Relaxed structures from a DFT study of AsH2(tBu) adsorbed on bare Cu(111)

They can include metastable forms and reference structures, such as a clean host or a free molecule. Learned potentials proposed many of the starting structures, and made any amorphous part.

A slab (AsC4Cu64H11), relaxed in r2SCAN+rVV10 with the first 32 atoms held:
80
Lattice="10.07 0 0 -5.035 8.7209 0 0 0 27" pbc="T T F"
Cu 0 1.454 5
Cu 2.518 1.454 5
Cu 5.035 1.454 5
Cu 7.553 1.454 5
Cu -1.259 3.634 5
Cu 1.259 3.634 5
Cu 3.776 3.634 5
Cu 6.294 3.634 5
Cu -2.518 5.814 5
Cu 0 5.814 5
Cu 2.518 5.814 5
Cu 5.035 5.814 5
Cu -3.776 7.994 5
Cu -1.259 7.994 5
Cu 1.259 7.994 5
Cu 3.776 7.994 5
Cu 1.259 0.727 7.056
Cu 3.776 0.727 7.056
Cu 6.294 0.727 7.056
Cu 8.811 0.727 7.056
Cu 0 2.907 7.056
Cu 2.518 2.907 7.056
Cu 5.035 2.907 7.056
Cu 7.553 2.907 7.056
Cu -1.259 5.087 7.056
Cu 1.259 5.087 7.056
Cu 3.776 5.087 7.056
Cu 6.294 5.087 7.056
Cu -2.518 7.267 7.056
Cu 0 7.267 7.056
Cu 2.518 7.267 7.056
Cu 5.035 7.267 7.056
Cu 2.479 0.019 9.094
Cu 4.998 0.018 9.097
Cu 7.517 0.02 9.094
Cu 10.032 0.022 9.093
Cu 1.22 2.201 9.093
Cu 3.739 2.201 9.098
Cu 6.257 2.202 9.101
Cu 8.774 2.2 9.093
Cu -0.039 4.399 9.119
Cu 2.479 4.381 9.096
Cu 4.997 4.383 9.097
Cu 7.517 4.382 9.096
Cu -1.286 6.556 9.111
Cu 1.211 6.558 9.11
Cu 3.74 6.564 9.094
Cu 6.256 6.564 9.093
Cu -0.048 1.477 11.127
Cu 2.469 1.479 11.131
Cu 4.987 1.485 11.136
Cu 7.504 1.479 11.133
Cu -1.319 3.647 11.116
Cu 1.221 3.647 11.119
Cu 3.733 3.657 11.132
Cu 6.24 3.658 11.133
Cu -2.588 5.835 11.115
Cu 2.492 5.836 11.115
Cu 4.987 5.841 11.135
Cu -3.827 8.022 11.126
Cu -1.315 8.043 11.117
Cu 1.219 8.041 11.116
Cu 3.731 8.022 11.128
Cu -0.048 5.841 11.214
As -0.049 6.196 13.532
H 1.076 3.369 13.613
H -1.454 3.493 13.61
H 1.11 6.965 14.129
H -1.14 7.068 14.112
C 1.084 3.801 14.622
C -1.423 3.926 14.617
H -2.305 4.56 14.739
H 2.024 4.343 14.751
C -0.129 4.688 14.861
H 1.071 2.967 15.331
H -1.498 3.098 15.329
C -0.102 5.296 16.258
H 0.813 5.863 16.435
H -0.956 5.954 16.429
H -0.146 4.491 17

A slab (AsC4Cu64H11), relaxed in r2SCAN+rVV10 with the first 32 atoms held:
80
Lattice="10.07 0 0 -5.035 8.7209 0 0 0 27" pbc="T T F"
Cu 0 1.454 5
Cu 2.518 1.454 5
Cu 5.035 1.454 5
Cu 7.553 1.454 5
Cu -1.259 3.634 5
Cu 1.259 3.634 5
Cu 3.776 3.634 5
Cu 6.294 3.634 5
Cu -2.518 5.814 5
Cu 0 5.814 5
Cu 2.518 5.814 5
Cu 5.035 5.814 5
Cu -3.776 7.994 5
Cu -1.259 7.994 5
Cu 1.259 7.994 5
Cu 3.776 7.994 5
Cu 1.259 0.727 7.056
Cu 3.776 0.727 7.056
Cu 6.294 0.727 7.056
Cu 8.811 0.727 7.056
Cu 0 2.907 7.056
Cu 2.518 2.907 7.056
Cu 5.035 2.907 7.056
Cu 7.553 2.907 7.056
Cu -1.259 5.087 7.056
Cu 1.259 5.087 7.056
Cu 3.776 5.087 7.056
Cu 6.294 5.087 7.056
Cu -2.518 7.267 7.056
Cu 0 7.267 7.056
Cu 2.518 7.267 7.056
Cu 5.035 7.267 7.056
Cu 2.48 0.02 9.098
Cu 4.998 0.022 9.1
Cu 7.515 0.019 9.093
Cu 10.031 0.02 9.093
Cu 1.22 2.201 9.096
Cu 3.739 2.202 9.098
Cu 6.258 2.202 9.096
Cu 8.772 2.218 9.118
Cu -0.047 4.378 9.11
Cu 2.481 4.383 9.094
Cu 4.997 4.383 9.093
Cu 7.526 4.376 9.112
Cu -1.296 6.559 9.098
Cu 1.223 6.561 9.094
Cu 3.739 6.562 9.093
Cu 6.255 6.56 9.094
Cu -0.037 1.466 11.119
Cu 2.474 1.477 11.132
Cu 4.981 1.477 11.132
Cu 7.492 1.466 11.115
Cu 1.234 3.655 11.114
Cu 3.729 3.661 11.135
Cu 6.224 3.655 11.116
Cu 2.473 5.842 11.128
Cu 4.984 5.841 11.127
Cu -2.573 5.862 11.118
Cu -0.039 5.861 11.116
Cu -3.824 8.019 11.131
Cu -1.307 8.025 11.136
Cu 1.211 8.02 11.133
Cu 3.728 8.017 11.126
Cu -1.306 3.659 11.215
As -1.273 3.998 13.536
H -0.281 1.121 13.6
H 7.267 1.365 13.613
H -0.075 4.709 14.127
H -2.318 4.919 14.127
C -0.246 1.548 14.61
C 7.326 1.791 14.622
H 0.72 2.045 14.734
H 6.476 2.465 14.752
C -1.414 2.49 14.86
H -0.293 0.713 15.316
H 7.218 0.964 15.331
C -1.349 3.09 16.259
H -0.406 3.613 16.432
H -2.169 3.788 16.439
H 8.644 2.285 16.998

A slab (AsC4Cu64H11), relaxed in r2SCAN+rVV10 with the first 32 atoms held:
80
Lattice="10.07 0 0 -5.035 8.7209 0 0 0 27" pbc="T T F"
Cu 0 1.454 5
Cu 2.518 1.454 5
Cu 5.035 1.454 5
Cu 7.553 1.454 5
Cu -1.259 3.634 5
Cu 1.259 3.634 5
Cu 3.776 3.634 5
Cu 6.294 3.634 5
Cu -2.518 5.814 5
Cu 0 5.814 5
Cu 2.518 5.814 5
Cu 5.035 5.814 5
Cu -3.776 7.994 5
Cu -1.259 7.994 5
Cu 1.259 7.994 5
Cu 3.776 7.994 5
Cu 1.259 0.727 7.056
Cu 3.776 0.727 7.056
Cu 6.294 0.727 7.056
Cu 8.811 0.727 7.056
Cu 0 2.907 7.056
Cu 2.518 2.907 7.056
Cu 5.035 2.907 7.056
Cu 7.553 2.907 7.056
Cu -1.259 5.087 7.056
Cu 1.259 5.087 7.056
Cu 3.776 5.087 7.056
Cu 6.294 5.087 7.056
Cu -2.518 7.267 7.056
Cu 0 7.267 7.056
Cu 2.518 7.267 7.056
Cu 5.035 7.267 7.056
Cu 2.479 0.02 9.097
Cu 4.998 0.021 9.099
Cu 7.516 0.018 9.093
Cu 10.031 0.02 9.092
Cu 1.22 2.203 9.097
Cu 3.739 2.202 9.098
Cu 6.258 2.203 9.097
Cu 8.773 2.216 9.115
Cu -0.047 4.378 9.11
Cu 2.48 4.383 9.094
Cu 4.998 4.383 9.093
Cu 7.528 4.375 9.115
Cu -1.296 6.559 9.098
Cu 1.223 6.562 9.094
Cu 3.738 6.562 9.094
Cu 6.254 6.561 9.093
Cu -0.038 1.46 11.116
Cu 2.474 1.477 11.132
Cu 4.982 1.478 11.13
Cu 7.495 1.466 11.115
Cu 1.233 3.66 11.118
Cu 3.727 3.661 11.13
Cu 6.228 3.659 11.119
Cu 2.473 5.842 11.13
Cu 4.984 5.843 11.127
Cu -2.577 5.861 11.116
Cu -0.039 5.861 11.117
Cu -3.825 8.021 11.134
Cu -1.307 8.027 11.134
Cu 1.21 8.02 11.133
Cu 3.729 8.017 11.128
Cu -1.305 3.66 11.214
As -1.036 3.845 13.537
H 7.441 1.248 13.607
H 6.029 3.35 13.597
H 0.27 3.365 14.131
H -0.983 5.237 14.128
C 7.789 1.5 14.617
C 6.389 3.583 14.607
H 8.786 1.072 14.745
H 6.367 4.668 14.732
C 7.772 3.002 14.857
H 7.113 1.01 15.324
H 5.676 3.144 15.312
C -1.802 3.341 16.257
H -0.799 2.95 16.438
H -1.791 4.419 16.433
H 7.595 2.89 16.995

A slab (AsC4Cu64H11), relaxed in r2SCAN+rVV10 with the first 32 atoms held:
80
Lattice="10.07 0 0 -5.035 8.7209 0 0 0 27" pbc="T T F"
Cu 0 1.454 5
Cu 2.518 1.454 5
Cu 5.035 1.454 5
Cu 7.553 1.454 5
Cu -1.259 3.634 5
Cu 1.259 3.634 5
Cu 3.776 3.634 5
Cu 6.294 3.634 5
Cu -2.518 5.814 5
Cu 0 5.814 5
Cu 2.518 5.814 5
Cu 5.035 5.814 5
Cu -3.776 7.994 5
Cu -1.259 7.994 5
Cu 1.259 7.994 5
Cu 3.776 7.994 5
Cu 1.259 0.727 7.056
Cu 3.776 0.727 7.056
Cu 6.294 0.727 7.056
Cu 8.811 0.727 7.056
Cu 0 2.907 7.056
Cu 2.518 2.907 7.056
Cu 5.035 2.907 7.056
Cu 7.553 2.907 7.056
Cu -1.259 5.087 7.056
Cu 1.259 5.087 7.056
Cu 3.776 5.087 7.056
Cu 6.294 5.087 7.056
Cu -2.518 7.267 7.056
Cu 0 7.267 7.056
Cu 2.518 7.267 7.056
Cu 5.035 7.267 7.056
Cu 2.48 0.024 9.093
Cu 4.997 0.023 9.092
Cu 7.53 0.013 9.118
Cu 10.023 0.017 9.11
Cu 1.224 2.202 9.095
Cu 3.738 2.202 9.093
Cu 6.255 2.201 9.092
Cu 8.774 2.2 9.097
Cu -0.037 4.381 9.1
Cu 2.481 4.379 9.095
Cu 4.995 4.381 9.094
Cu 7.515 4.381 9.098
Cu -1.296 6.562 9.098
Cu 1.223 6.562 9.095
Cu 3.738 6.574 9.112
Cu 6.255 6.563 9.096
Cu -0.042 1.503 11.114
Cu 2.472 1.483 11.128
Cu 4.983 1.482 11.123
Cu 7.498 1.499 11.119
Cu -1.308 3.666 11.135
Cu 1.211 3.661 11.138
Cu 3.728 3.658 11.129
Cu 6.244 3.662 11.13
Cu -2.561 5.839 11.133
Cu -0.054 5.838 11.133
Cu 2.454 5.824 11.114
Cu 4.999 5.823 11.117
Cu -3.802 8.02 11.116
Cu -1.308 8.022 11.131
Cu 1.192 8.017 11.116
Cu 3.73 8.021 11.215
As 4.023 7.906 13.54
H 7.033 1.459 13.59
H 0.978 7.857 13.61
H 4.315 6.548 14.141
H -4.844 8.61 14.128
C 7.42 1.284 14.601
C 1.376 7.707 14.621
H 8.325 1.885 14.725
H 1.547 6.637 14.759
C 2.636 8.527 14.858
H 6.666 1.654 15.304
H 0.598 8.022 15.325
C 3.188 8.296 16.259
H 9.14 0.142 16.431
H 3.393 7.24 16.445
H 2.448 8.628 16.995

A slab (AsC4Cu64H11), relaxed in rev-vdW-DF2 with the first 32 atoms held:
80
Lattice="10.204 0 0 -5.102 8.8369 0 0 0 27.3591" pbc="T T F"
Cu 0 1.473 5.066
Cu 2.551 1.473 5.066
Cu 5.102 1.473 5.066
Cu 7.653 1.473 5.066
Cu -1.276 3.682 5.066
Cu 1.276 3.682 5.066
Cu 3.826 3.682 5.066
Cu 6.378 3.682 5.066
Cu -2.551 5.891 5.066
Cu 0 5.891 5.066
Cu 2.551 5.891 5.066
Cu 5.102 5.891 5.066
Cu -3.826 8.1 5.066
Cu -1.276 8.1 5.066
Cu 1.276 8.1 5.066
Cu 3.826 8.1 5.066
Cu 1.276 0.737 7.15
Cu 3.826 0.737 7.15
Cu 6.378 0.737 7.15
Cu 8.928 0.737 7.15
Cu 0 2.946 7.15
Cu 2.551 2.946 7.15
Cu 5.102 2.946 7.15
Cu 7.653 2.946 7.15
Cu -1.276 5.155 7.15
Cu 1.276 5.155 7.15
Cu 3.826 5.155 7.15
Cu 6.378 5.155 7.15
Cu -2.551 7.364 7.15
Cu 0 7.364 7.15
Cu 2.552 7.364 7.15
Cu 5.102 7.364 7.15
Cu 2.516 0.019 9.216
Cu 5.068 0.02 9.217
Cu 7.619 0.016 9.21
Cu 10.168 0.018 9.21
Cu 1.24 2.229 9.214
Cu 3.792 2.229 9.216
Cu 6.345 2.23 9.214
Cu 8.894 2.244 9.234
Cu -0.044 4.434 9.229
Cu 2.517 4.44 9.211
Cu 5.068 4.44 9.21
Cu 7.633 4.431 9.235
Cu -1.309 6.645 9.215
Cu 1.244 6.647 9.211
Cu 3.792 6.647 9.213
Cu 6.34 6.647 9.211
Cu -0.031 1.477 11.261
Cu 2.514 1.494 11.281
Cu 5.056 1.494 11.279
Cu 7.602 1.482 11.259
Cu 1.257 3.705 11.26
Cu 3.785 3.706 11.279
Cu 6.318 3.703 11.263
Cu -2.604 5.935 11.261
Cu -0.032 5.935 11.26
Cu 2.512 5.917 11.279
Cu 5.058 5.916 11.276
Cu -3.869 8.124 11.282
Cu -1.318 8.13 11.283
Cu 1.233 8.124 11.281
Cu 3.785 8.12 11.276
Cu -1.316 3.704 11.367
As -1.045 3.875 13.736
H 7.627 1.237 13.821
H 6.159 3.336 13.822
H 0.287 3.414 14.329
H -1.006 5.279 14.341
C 7.963 1.497 14.84
C 6.518 3.56 14.842
H 8.974 1.084 14.98
H 6.474 4.651 14.986
C 7.917 3.003 15.085
H 7.285 0.989 15.548
H 5.808 3.095 15.546
C -1.784 3.353 16.484
H -0.765 2.978 16.658
H -1.79 4.439 16.661
H 7.758 2.887 17.234

A slab (AsC4Cu64H11), relaxed in vdW-DF2 with the first 32 atoms held:
80
Lattice="10.6168 0 0 -5.3084 9.1944 0 0 0 28.4661" pbc="T T F"
Cu 0 1.533 5.271
Cu 2.655 1.533 5.271
Cu 5.308 1.533 5.271
Cu 7.963 1.533 5.271
Cu -1.327 3.831 5.271
Cu 1.327 3.831 5.271
Cu 3.981 3.831 5.271
Cu 6.636 3.831 5.271
Cu -2.655 6.13 5.271
Cu 0 6.13 5.271
Cu 2.655 6.13 5.271
Cu 5.308 6.13 5.271
Cu -3.981 8.428 5.271
Cu -1.327 8.428 5.271
Cu 1.327 8.428 5.271
Cu 3.981 8.428 5.271
Cu 1.327 0.766 7.439
Cu 3.981 0.766 7.439
Cu 6.636 0.766 7.439
Cu 9.289 0.766 7.439
Cu 0 3.065 7.439
Cu 2.655 3.065 7.439
Cu 5.308 3.065 7.439
Cu 7.963 3.065 7.439
Cu -1.327 5.363 7.439
Cu 1.327 5.363 7.439
Cu 3.981 5.363 7.439
Cu 6.636 5.363 7.439
Cu -2.655 7.662 7.439
Cu 0 7.662 7.439
Cu 2.655 7.662 7.439
Cu 5.308 7.662 7.439
Cu 2.628 0.013 9.587
Cu 5.282 0.013 9.586
Cu 7.939 0.009 9.577
Cu 10.59 0.011 9.576
Cu 1.302 2.313 9.581
Cu 3.955 2.313 9.585
Cu 6.611 2.312 9.579
Cu 9.264 2.334 9.617
Cu -0.043 4.603 9.617
Cu 2.63 4.615 9.576
Cu 5.281 4.615 9.576
Cu 7.957 4.601 9.617
Cu -1.352 6.909 9.582
Cu 1.306 6.91 9.578
Cu 3.955 6.91 9.585
Cu 6.606 6.91 9.577
Cu -0.009 1.519 11.712
Cu 2.634 1.543 11.745
Cu 5.276 1.544 11.74
Cu 7.922 1.525 11.709
Cu 1.333 3.843 11.712
Cu 3.955 3.846 11.743
Cu 6.582 3.841 11.711
Cu 2.632 6.145 11.743
Cu 5.28 6.145 11.739
Cu -2.693 6.171 11.715
Cu -0.014 6.17 11.714
Cu -4.008 8.441 11.747
Cu -1.354 8.448 11.746
Cu 1.302 8.441 11.743
Cu 3.957 8.438 11.741
Cu -1.352 3.842 11.883
H 7.66 1.373 14.532
H 6.352 3.607 14.55
As -1.194 3.913 14.452
H 0.097 3.353 15.069
H -1.054 5.305 15.086
C 8.003 1.592 15.547
C 6.716 3.784 15.566
H 8.97 1.104 15.693
H 6.761 4.864 15.728
C 8.077 3.107 15.816
H 7.288 1.134 16.241
H 5.971 3.372 16.257
C 8.583 3.391 17.242
H -1.058 2.935 17.425
H -1.954 4.463 17.439
H 7.876 2.97 17.968

The free adsorbate (AsC4H11), relaxed in rev-vdW-DF2:
16
AsC4H11
As 1.985 -0.265 0.541
H 2.348 1.193 0.211
H 1.712 0.1 2.01
C 0.048 -0.086 -1.569
C 0.05 -0.094 -0.039
C -0.678 -1.333 0.485
C -0.601 1.176 0.501
H 0.576 0.792 -1.971
H -0.99 -0.05 -1.943
H 0.52 -0.989 -1.984
H -0.682 -1.367 1.585
H -1.729 -1.32 0.149
H -0.222 -2.264 0.115
H -0.086 2.079 0.145
H -1.652 1.232 0.164
H -0.6 1.196 1.601

The free adsorbate (AsC4H11), relaxed in vdW-DF2:
16
AsC4H11
As 2.022 -0.262 0.556
H 2.386 1.2 0.221
H 1.746 0.102 2.031
C 0.043 -0.086 -1.585
C 0.043 -0.095 -0.042
C -0.69 -1.345 0.488
C -0.613 1.186 0.503
H 0.568 0.786 -1.983
H -0.987 -0.052 -1.958
H 0.513 -0.983 -1.996
H -0.692 -1.378 1.58
H -1.734 -1.334 0.154
H -0.235 -2.268 0.12
H -0.1 2.082 0.149
H -1.657 1.242 0.168
H -0.612 1.204 1.595
